Relaxed structures: amorphous Ge20Te58S22

A learned potential made each cell by melting and quenching, and DFT then relaxed it at 0 K.

A cell of the glass, with its volume free (20 Ge, 22 S and 58 Te atoms), relaxed in r2SCAN+rVV10:
100
Lattice="14.8995 0 0 0 14.8995 0 0 0 14.8995" pbc="T T T"
Te 11.406 5.051 0.004
Te 10.207 11.214 0.063
Te 3.494 5.951 0.252
Ge 5.31 9.941 0.58
Te 8.634 8.752 0.801
Te 14.151 12.206 1.242
Ge 8.755 0.188 1.262
Te 12.322 7.835 1.417
S 3.265 10.463 1.395
Ge 1.205 1.135 1.549
Te 11.301 0.731 1.704
Te 3.83 0.972 1.796
S 8.284 13.062 2.124
Te 7.15 1.962 2.239
Te 0.063 7.043 2.231
Te 0.133 3.4 2.321
Te 10.753 3.661 2.463
Te 6.728 9.772 2.795
Te 4.316 12.251 2.822
Te 6.464 5.408 3.003
Te 14.731 14.322 2.992
Te 2.243 4.948 3.237
Te 9.157 5.763 3.421
Te 11.215 10.234 4.222
Te 0.429 11.017 4.242
Ge 9.061 13.314 4.25
Te 4.272 8.354 4.385
Te 11.584 12.927 4.681
Te 12.798 5.777 4.831
Te 4.094 1.572 5.147
Te 2.805 12.265 5.131
Te 10.924 1.57 5.207
Te 8.261 0.652 5.299
S 7.881 11.841 5.439
Te 5.398 14.052 5.417
Te 5.311 5.599 5.542
Te 0.964 8.585 5.468
Te 0.108 2.063 5.586
Te 8.083 7.97 5.975
Ge 9.354 10.215 6.019
Te 10.926 4.797 6.634
Te 0.383 4.744 6.69
Te 6.452 3.32 6.841
Te 13.572 8.123 6.983
Te 3.903 8.711 7.088
Te 0.791 0.395 7.643
Ge 3.095 1.638 7.601
Te 11.488 2.133 7.886
Ge 6.435 8.844 7.867
S 10.16 10.544 8.092
S 6.434 11.067 8.087
Te 2.548 4.052 8.447
S 14.27 12.007 8.457
Te 7.877 4.982 8.604
Te 11.18 14.016 8.603
S 4.747 0.841 8.942
Te 11.507 6.418 8.941
Ge 14.336 9.766 8.928
Ge 13.814 5.077 9.034
Ge 8.374 11.397 9.165
S 2.924 12.637 9.193
Te 8.518 14.007 9.212
S 1.556 9.397 9.733
S 0.388 6.414 10.092
Te 7.393 7.903 10.129
Ge 3.684 14.379 10.348
Te 13.454 3.022 10.537
Ge 13.675 12.017 10.616
S 12.879 9.915 10.679
Ge 2.108 11.263 10.786
Ge 7.12 4.159 10.962
Ge 11.018 4.224 11.068
S 1.956 0.595 11.222
S 7.901 2.052 11.228
Te 12.172 14.031 11.223
Te 4.527 3.891 11.375
Te 8.015 10.278 11.46
S 5.377 13.893 11.724
S 0.494 12.165 12.043
S 3.796 10.507 12.07
Ge 14.42 6.358 12.157
Te 11.833 6.62 12.206
Te 3.946 6.409 12.378
Te 8.379 5.659 12.631
Ge 4.465 12.38 13.103
Ge 2.408 0.388 13.399
Ge 8.597 2.087 13.369
Te 11.19 2.632 13.385
S 0.147 4.63 13.435
S 0.487 7.996 13.355
S 8.353 14.826 13.96
Te 4.3 1.992 14.139
Te 6.44 7.916 14.085
S 2.686 13.192 14.162
S 0.447 0.911 14.332
Te 12.466 9.765 14.286
S 6.093 11.904 14.542
Te 12.134 13.541 14.729
Ge 0.941 6.277 14.769
Te 7.36 3.786 14.897

A cell of the glass, with its volume free (20 Ge, 22 S and 58 Te atoms), relaxed in r2SCAN+rVV10:
100
Lattice="14.8941 0 0 0 14.8941 0 0 0 14.8941" pbc="T T T"
Te 11.186 11.91 0.169
Te 4.745 0.129 0.28
Te 5.841 2.793 0.31
Te 0.072 14.051 0.398
Te 8.722 0.688 0.526
Te 4.706 9.747 0.495
Ge 8.846 13.027 0.684
Te 12.434 7.432 1.178
Te 11.113 3.226 1.303
Te 8.123 7.071 1.428
Te 0.836 1.592 1.588
Te 2.136 9.147 1.677
Ge 12.837 13.197 1.707
Te 2.368 4.527 1.895
Ge 3.069 0.4 2.308
Te 5.437 7.293 2.32
Te 12.965 4.892 2.428
Te 7.422 11.999 2.635
S 11.886 14.865 2.878
Te 14.2 8.524 2.95
Te 2.229 12.935 3.097
Te 4.756 4.77 3.283
Te 8.639 4.906 3.263
Te 6.846 1.187 3.406
S 13.479 11.932 3.463
Te 4.235 1.566 4.377
Te 7.989 13.879 4.527
Te 13.803 2.676 4.635
Te 1.596 6.866 4.568
Ge 12.878 13.786 4.579
Te 4.963 10.491 5.048
Te 9.695 2.508 5.307
S 7.708 8.366 5.264
Te 3.917 12.993 5.306
Ge 8.782 6.375 5.439
S 10.981 6.657 5.51
Te 14.79 0.25 5.66
Te 0.768 9.99 5.714
S 11.894 9.857 5.79
S 11.332 13.317 6.121
Te 14.335 6.136 6.324
Te 3.614 6.945 6.614
Ge 3.158 9.552 6.646
Te 12.032 3.069 6.775
Te 2.48 3.224 6.78
S 8.656 11.382 6.916
S 7.64 5.429 7.117
Ge 11.283 8.177 7.143
Ge 12.438 11.622 7.095
Te 0.091 12.281 7.19
Ge 8.006 9.286 7.3
Ge 8.371 3.319 7.445
S 8.764 14.679 8.015
Ge 0.921 4.85 8.122
Te 6.265 1.996 8.225
S 5.728 12.746 8.383
Te 2.292 1.052 8.458
S 9.514 8.216 8.513
S 6.225 8.897 8.62
Ge 7.968 12.686 8.616
Te 13.138 7.354 8.738
S 3.026 10.487 8.687
Te 4.977 4.279 9.035
S 11.418 11.109 8.997
Ge 5.164 10.772 9.237
S 14.268 3.739 9.276
Te 10.043 3.233 9.432
Te 2.237 6.737 9.375
Te 12.686 14.85 9.382
Ge 10.095 0.543 9.791
S 14.69 10.144 10.239
S 8.655 11.946 10.591
Ge 12.719 11.07 10.817
Te 2.991 2.222 10.887
Te 11.411 6.992 11.145
S 2.147 12.724 11.241
Ge 14.684 3.789 11.504
S 5.278 10.634 11.466
Te 6.18 4.319 11.618
Te 12.945 13.506 11.742
Te 5.585 14.581 11.659
Ge 1.051 10.879 11.922
Te 1.506 5.733 11.99
Ge 7.838 13.401 12.136
Ge 4.171 12.455 12.226
Te 0.729 1.516 12.306
Te 9.442 0.525 12.444
Te 7.806 8.277 12.434
Te 11.35 9.495 12.412
Te 12.33 4.127 12.569
S 2.393 9.201 12.551
Te 5.522 6.714 12.736
Te 9.454 6.441 13.626
S 14.711 10.948 13.803
Te 14.358 6.828 13.863
S 7.742 11.992 13.879
Te 12.641 1.906 14.293
Te 3.636 4.099 14.281
Ge 0.917 8.983 14.252
Te 3.55 12.218 14.765

A cell of the glass, with its volume free (20 Ge, 22 S and 58 Te atoms), relaxed in r2SCAN+rVV10:
100
Lattice="14.8733 0 0 0 14.8733 0 0 0 14.8733" pbc="T T T"
S 0.074 13.252 0.132
Ge 12.17 0.989 0.216
Te 10.361 4.501 0.15
Ge 9.656 13.662 0.385
Te 2.586 5.575 0.63
Ge 10.738 10.276 0.91
Te 9.833 1.195 1.4
S 9.194 8.737 1.387
S 12.82 9.583 1.439
Ge 14.079 14.849 1.436
Te 4.286 10.946 1.476
S 0.944 1.4 1.603
Te 4.837 6.899 1.622
Te 1.562 10.768 1.747
Te 6.515 4.737 1.835
S 10.561 12.269 1.917
Te 6.135 1.173 2.202
Te 1.222 8.204 2.735
S 12.958 2.992 3.028
Ge 0.321 2.743 3.284
S 11.969 6.635 3.258
Te 1.821 4.819 3.387
Te 6.887 13.782 3.426
Te 2.913 14.055 3.547
Ge 12.496 8.806 3.559
Ge 9.007 8.988 3.596
Te 13.338 13.622 3.588
S 7.229 10.283 3.829
Te 4.603 2.391 4.481
S 10.808 9.948 4.521
Te 6.302 4.591 4.612
S 8.532 7.026 4.56
Te 3.296 11.535 4.594
Ge 0.609 14.431 4.794
S 10.161 3.99 4.861
Ge 10.586 6.181 4.936
Te 8.984 0.002 5
Te 14.641 9.111 4.984
Ge 12.214 3.122 5.137
S 0.676 1.783 5.256
S 5.171 8.162 5.777
Ge 6.479 9.986 5.956
S 11.912 1.14 6.166
S 13.582 4.441 6.314
Te 5.856 1.019 6.491
Te 5.148 12.077 6.689
Te 12.401 12.735 6.944
Te 9.273 12.978 6.881
S 11.082 6.944 7.005
Te 0.464 13.339 7.121
Te 2.239 6.2 7.155
Te 3.183 14.829 7.299
Te 12.718 9.973 7.426
Ge 3.891 8.183 7.633
Te 8.431 9.708 7.638
Te 3.599 3.965 7.828
Te 7.712 5.398 7.803
Ge 12.166 5.204 7.913
Te 2.382 10.303 7.895
Ge 12.061 1.853 8.343
S 10.678 3.611 8.463
Ge 7.265 7.717 8.802
Te 14.572 2.465 8.894
Te 14.832 9.461 9.163
S 10.993 0.242 9.527
S 5.161 8.077 9.496
Te 6.299 4.416 9.971
Te 13.599 5.698 10.033
Te 3.076 0.217 10.099
Te 6.922 0.995 10.063
Ge 0.419 0.494 10.433
Te 6.576 13.134 10.403
Te 14.035 13.074 10.384
Te 2.609 3.532 10.516
Te 9.167 12.259 10.716
Te 12.48 8.074 10.838
Te 2.088 6.218 10.992
Te 8.672 7.633 11.11
Ge 10.674 1.069 11.618
S 12.038 2.814 11.771
Te 8.452 4.814 11.762
Te 1.312 12.063 11.786
Te 8.197 1.677 12.453
S 0.261 1.076 12.621
Te 6.782 9.132 12.639
Te 4.051 6.592 12.968
Te 2.359 8.964 12.997
Ge 8.517 11.08 12.971
Te 11.456 6.728 13.331
Te 11.571 13.979 13.297
Te 5.639 3.764 13.411
Ge 1.363 14.147 13.4
Te 4.211 10.944 13.496
S 10.639 10.462 13.553
Te 14.644 4.31 13.799
Te 3.827 14.803 13.764
Ge 12.285 3.18 13.985
Te 3.39 2.647 14.581
Te 7.319 12.704 14.606
Te 13.814 6.778 14.725

A cell of the glass, with its volume free (20 Ge, 22 S and 58 Te atoms), relaxed in r2SCAN+rVV10:
100
Lattice="14.8694 0 0 0 14.8694 0 0 0 14.8694" pbc="T T T"
Ge 13.959 1.278 0.193
Te 13.234 5.142 0.164
Te 8.241 14.487 0.354
Te 12.47 14.021 0.682
S 6.424 6.624 0.806
Te 11.122 7.032 1.107
Te 14.842 8.099 1.087
S 3.117 5.212 1.214
S 6.24 3.033 1.252
Te 10.504 10.097 1.385
Te 3.922 12.632 1.432
Te 10.723 2.891 1.689
Te 14.695 10.823 1.831
S 14.336 2.495 2.011
Ge 4.489 3.846 2.365
Te 7.984 12.28 2.456
Te 0.876 13.841 2.751
Te 11.344 0.386 2.937
Te 3.014 1.816 2.923
Ge 5.649 6.891 2.941
Te 5.859 14.049 2.896
Te 5.456 10.283 3.215
Te 8.807 3.692 3.412
Te 3.476 8.253 3.419
Ge 14.036 0.819 3.507
Te 11.836 10.833 3.637
Te 7.42 8.43 4.044
S 5.436 4.922 4.064
S 0.922 5.127 4.158
Te 0.845 10.225 4.556
Ge 1.644 3.08 4.769
S 12.504 4.099 4.854
S 10.299 7.056 4.859
Ge 10.396 4.853 5.108
Te 1.921 12.857 5.13
S 14.809 1.74 5.409
Te 9.541 10.828 5.366
Te 8.696 14.845 5.638
Ge 14.153 5.415 5.693
S 13.65 7.582 5.663
Te 12.691 13.65 5.932
Te 4.14 0.631 6.132
Te 11.13 1.086 6.221
Ge 11.616 7.377 6.675
Te 3.121 3.121 6.895
Te 3.664 7.311 6.9
S 9.528 4.293 7.08
Te 5.71 10.899 7.161
Te 1.801 9.248 7.406
Te 10.799 9.688 7.553
Te 3.264 11.675 7.997
Te 0.23 4.982 8.09
Ge 13.856 13.642 8.25
Te 8.441 13.809 8.216
Ge 11.122 5.407 8.268
S 14.723 11.594 8.431
Te 0.672 0.706 8.46
S 7.116 7.763 8.597
Te 4.529 0.19 8.877
Te 7.098 1.177 9.065
Te 12.658 3.47 9.168
Ge 6.411 9.745 9.404
Te 3.632 6.12 9.482
Te 13.96 7.455 9.55
Te 11.86 13.933 9.947
S 7.062 4.371 9.965
S 10.139 6.349 10.072
Ge 6.148 6.404 10.073
Te 10.21 2.286 10.2
Te 8.625 10.481 10.539
Te 12.272 9.703 10.564
S 4.619 9.768 10.793
Ge 14.211 11.612 10.767
Ge 9.126 4.527 10.897
Ge 0.94 0.417 11.01
Te 7.842 12.995 11.349
S 1.742 2.384 11.499
Te 2.463 13.197 11.491
S 6.838 7.106 12.095
Te 1.116 9.752 12.059
Te 13.448 14.711 12.105
Te 13.655 6.243 12.285
Ge 5.397 8.707 12.634
S 4.797 4.39 12.997
Te 7.852 1.752 13.1
Te 12.849 2.799 13.31
Te 12.022 10.206 13.344
Te 9.87 13.35 13.33
Te 9.056 4.605 13.535
S 3.576 7.669 13.529
Ge 14.078 8.536 13.485
Te 9.847 7.406 13.642
Te 1.263 12.018 13.734
S 4.089 0.954 13.906
Ge 2.156 2.367 13.851
Te 5.336 12.415 13.918
Ge 5.574 2.55 14.037
S 0.943 0.316 14.322
Te 6.761 10.149 14.311
Ge 4.597 5.97 14.584

A cell of the glass, with its volume free (20 Ge, 22 S and 58 Te atoms), relaxed in r2SCAN+rVV10:
100
Lattice="14.9596 0 0 0 14.9596 0 0 0 14.9596" pbc="T T T"
Ge 5.139 3.299 0.058
S 3.644 1.675 0.461
S 14.516 5.866 0.561
S 6.027 13.785 0.936
Te 11 3.544 1.015
Te 11.795 11.852 1.028
Te 11.43 7.909 1.147
Te 0.537 10.431 1.258
Ge 2.358 8.526 1.543
Te 14.895 14.685 1.469
Ge 12.531 5.57 1.595
Te 4.713 9.654 1.626
Ge 7.082 0.631 1.677
Te 5.143 5.203 1.834
Te 12.242 14.485 1.855
S 1.323 3.362 2.259
S 9.105 14.863 2.344
Ge 0.367 5.379 2.59
Te 8.981 10.795 2.579
Te 13.257 8.799 3.053
S 5.985 1.738 3.301
Te 2.466 11.757 3.538
Te 9.844 3.302 3.57
S 13.353 5.179 3.662
Te 8.595 5.794 3.703
Te 2.013 7.081 3.683
Ge 8.639 13.114 3.729
Ge 0.941 13.781 3.735
S 2.38 0.52 4.199
Ge 1.116 2.364 4.22
Te 7.118 9.418 4.174
S 6.511 13.244 4.372
S 13.917 2.023 4.693
Te 11.134 8.32 4.958
Ge 6.48 0.419 5.059
S 14.37 13.403 5.38
Te 11.695 10.973 5.495
S 1.888 3.81 5.739
Te 8.831 1.172 5.974
Te 9.951 13.503 5.982
Ge 14.17 0.461 6.239
Te 0.293 9.845 6.172
Ge 8.237 6.101 6.313
Te 4.188 8.732 6.429
Te 4.253 11.465 6.46
Te 5.759 5.26 6.633
Te 8.2 8.786 6.661
Te 4.57 0.453 6.826
S 12.313 0.562 7.463
S 1.003 0.7 7.604
Ge 13.065 10.049 7.576
Ge 1.148 2.925 7.669
Ge 1.909 8.577 7.734
S 1.196 6.438 7.784
Te 9.768 5.008 8.04
Te 11.94 7.749 8.136
Te 6.591 11.533 8.168
S 14.135 3.709 8.385
Te 7.883 2.487 8.735
Te 6.439 0.021 8.799
Ge 13.138 1.827 9.103
S 2.804 3.406 9.108
Ge 5.934 5.801 9.187
Te 9.941 11.331 9.24
Te 1.015 12.05 9.212
Te 13.114 11.88 9.441
Ge 2.246 5.536 9.544
Te 7.774 7.684 9.711
S 4.053 6.74 10.082
Te 1.936 9.631 10.127
Te 5.915 9.723 10.094
S 11.403 2.442 10.356
S 14.146 0.535 10.637
Te 6.447 3.792 10.747
Te 12.532 8.319 10.891
Te 9.08 14.341 11.376
Te 2.577 0.281 11.453
Te 0.804 5.964 11.673
Te 9.82 10.196 11.659
Ge 12.587 1.44 12.007
Te 12.379 5.8 11.998
Te 5.243 14.95 11.991
Te 9.67 5.252 12.177
Te 1.678 12.732 12.172
Te 8.147 12.254 12.816
Te 1.284 3.542 12.919
Te 5.762 8.042 13.146
S 4.418 4.557 13.274
Te 10.915 0.014 13.399
Te 12.829 11.947 13.399
Te 14.434 9.697 13.607
Te 13.753 2.866 13.826
Te 4.255 10.755 14.09
Ge 4.559 14.778 14.503
Te 7.497 2.241 14.639
Ge 4.342 6.375 14.643
S 2.264 7.252 14.643
Te 7.972 8.579 14.651
Te 9.039 5.967 14.782
Te 2.653 13.017 14.957

A cell of the glass, with its volume free (20 Ge, 22 S and 58 Te atoms), relaxed in r2SCAN+rVV10:
100
Lattice="14.8849 0 0 0 14.8849 0 0 0 14.8849" pbc="T T T"
S 14.294 8.852 0.036
Te 12.409 0.704 0.226
Te 3.75 12.879 0.239
Te 13.867 4.414 0.258
Te 2.011 0.829 0.479
Te 7.963 13.289 0.629
Ge 12.187 8.878 0.793
Te 8.945 4.253 1.098
S 11.279 10.882 1.093
Te 8.423 1.417 1.186
Te 5.634 1.599 1.58
S 7.513 7.454 1.603
S 4.945 9.753 1.575
Te 14.462 1.881 1.734
Ge 5.688 13.856 1.688
Te 3.251 8.048 1.883
Te 0.007 5.913 2.364
S 14.446 12.181 2.497
S 12.088 7.618 2.625
Te 2.079 4.109 2.878
Ge 7.755 5.668 2.913
Ge 6.609 9.031 2.925
Ge 12.267 11.847 2.899
Te 11.45 3.645 3.063
Te 10.811 14.008 3.053
S 5.706 4.801 3.269
Te 8.516 10.662 3.443
S 2.462 14.773 3.747
Ge 4.526 6.598 3.832
S 2.729 11.145 3.823
S 5.718 13.06 3.801
S 0.269 8.987 4.253
Ge 0.545 11.228 4.286
Ge 12.946 8.748 4.369
Ge 3.619 13.068 4.58
S 8.119 2.558 4.832
S 8.863 6.109 4.804
S 5.726 8.199 4.81
S 11.904 10.668 4.777
Te 3.739 1.637 4.986
Ge 9.783 4.056 4.995
Te 13.468 3.487 5.102
Te 2.536 5.706 5.21
Te 13.911 0.697 5.606
Te 11.367 14.654 5.656
S 12.37 7.207 5.846
Te 8.115 11.445 6.065
Te 14.837 12.24 6.547
Ge 7.411 2.382 6.946
Te 9.183 9.104 7.012
S 7.378 0.163 7.051
Te 11.227 3.664 7.137
Te 3.935 13.2 7.183
Te 2.376 0.924 7.353
Te 5.055 3.41 7.403
Ge 2.155 11.034 7.636
Te 0.953 3.574 7.828
Te 3.865 7.151 7.841
Ge 12.721 8.043 7.934
Te 0.435 7.627 8.017
Te 5.112 9.618 8.187
Te 6.363 5.809 8.324
Ge 11.174 9.909 8.556
Te 12.019 12.317 8.74
Te 8.763 3.59 8.798
Te 10.916 6.585 9.185
Ge 7.518 14.772 9.27
Te 13.856 2.428 9.404
Te 7.769 12.2 9.57
Te 0.077 14.788 9.616
S 1.18 11.66 9.699
Te 7.201 8.663 9.787
Te 3.109 4.225 10.115
Te 9.868 0.694 10.171
Ge 10.127 12.964 10.397
Te 5.491 0.815 10.519
Ge 0.957 7.783 10.56
Te 10.549 8.834 10.863
S 2.942 8.679 11.014
S 14.024 8.92 11.231
S 4.305 12.136 11.192
Ge 2.487 10.853 11.294
Te 5.456 5.045 11.625
Te 1.134 5.412 11.745
Te 0.791 14.844 12.306
Te 10.963 3.8 12.384
Te 6.194 8.312 12.404
Te 13.087 1.903 12.68
Te 10.466 11.872 12.774
Te 12.411 6.102 12.888
Te 6.758 14.714 12.851
Te 2.525 2.189 12.998
Te 13.179 12.429 12.965
Ge 14.388 10.157 13.063
Ge 5.443 12.473 13.115
S 1.584 10.955 13.35
Te 7.236 10.595 13.602
Te 4.483 4.522 14.221
Te 2.74 6.668 14.282
Te 10.456 7.529 14.295
